Relaxed point defects in CeSiO4 (I41/amd)

Each is one defect in a periodic cell, named by the atoms that it adds and removes. Nearby atoms may have rearranged, and its site needn't be the most stable one. Unless it was free, the lattice is the bulk crystal's, which may come from another functional.

One Ce vacancy (Ce15O64Si16, net moment 2 μB), relaxed in r2SCAN:
95
Lattice="6.9958 -6.9958 6.2336 13.9916 0 12.4672 -13.9916 13.9916 0" pbc="T T T"
O -6.958 7.546 1.308
O 0.019 0.334 1.369
Si 0.049 1.653 2.346
Si -6.922 8.81 2.348
Ce -10.511 12.217 2.283
Ce -3.486 5.21 2.39
O -1.189 1.723 3.414
O 1.303 1.676 3.397
O -5.679 8.799 3.399
O -8.169 8.853 3.407
O 3.508 -3.018 4.347
O 3.436 -0.508 4.317
O -3.601 3.943 4.431
O -3.573 6.478 4.443
O 0.222 4.109 4.76
O -7.22 10.973 4.78
Si 3.445 -1.753 5.344
Ce 0.068 1.788 5.43
Si -3.541 5.206 5.455
Ce -6.93 8.741 5.574
O 2.291 1.734 5.974
O 4.79 1.668 5.957
O -4.692 8.704 5.965
O -2.2 8.775 5.983
O 2.285 -1.752 6.479
O 4.622 -1.702 6.478
O -4.779 5.21 6.524
O -2.261 5.169 6.465
Si 3.55 1.712 7.019
Ce 0.012 5.285 6.979
Si -3.453 8.736 7.019
O 7.077 -4.182 7.465
O 0.065 3.044 7.495
O 0.05 7.517 7.556
O -3.443 7.477 8.05
O 7.347 0.008 8.098
O 3.521 0.483 8.09
O 3.571 2.978 8.051
O -3.466 9.978 8.077
Ce -3.562 12.246 8.464
Ce 3.495 5.209 8.574
Si 0.046 8.766 8.598
Si 7.131 1.565 8.756
O 7.988 -0.98 8.988
O -1.258 5.319 9.005
O 1.246 5.257 9.083
O 5.508 -1.757 9.258
O 1.294 8.734 9.645
O -1.211 8.754 9.633
O 5.82 1.667 9.697
O 8.345 1.81 9.784
Ce 10.534 -5.247 10.123
Si 6.828 -1.578 10.115
Ce 3.543 1.714 10.138
Si -0.037 5.323 10.084
O 10.392 -3 10.596
O 10.467 -0.512 10.625
O 3.529 3.969 10.63
O 3.553 6.464 10.625
O 7.018 4.024 11.235
O -0.035 6.51 11.151
O -0.009 10.94 11.193
O 6.833 -0.429 11.276
Si 10.472 -1.767 11.663
Si 3.556 5.219 11.682
Ce 0.059 8.64 11.652
Ce 7.043 1.817 11.784
O 9.294 1.741 12.248
O 11.784 1.686 12.212
O 2.307 8.64 12.203
O 4.813 8.767 12.197
O 11.737 -1.815 12.701
O 9.246 -1.729 12.747
O 4.847 5.24 12.699
O 2.391 5.218 12.798
Ce 13.963 -1.826 13.249
Si 3.559 8.725 13.246
Si 10.549 1.716 13.278
Ce 6.986 5.306 13.288
O 14.051 -4.433 13.727
O 7.044 3.034 13.806
O 10.553 0.458 14.319
O 10.551 2.958 14.332
O 3.615 7.491 14.315
O 3.51 9.976 14.286
O 15.231 -1.851 15.305
O 12.75 -1.836 15.319
O 5.719 5.239 15.325
O 8.217 5.246 15.328
Ce 17.578 -5.277 16.398
Si 14 -1.762 16.374
Ce 10.554 1.714 16.376
Si 6.965 5.218 16.386
O 14.027 -0.48 17.39
O 6.973 6.451 17.457
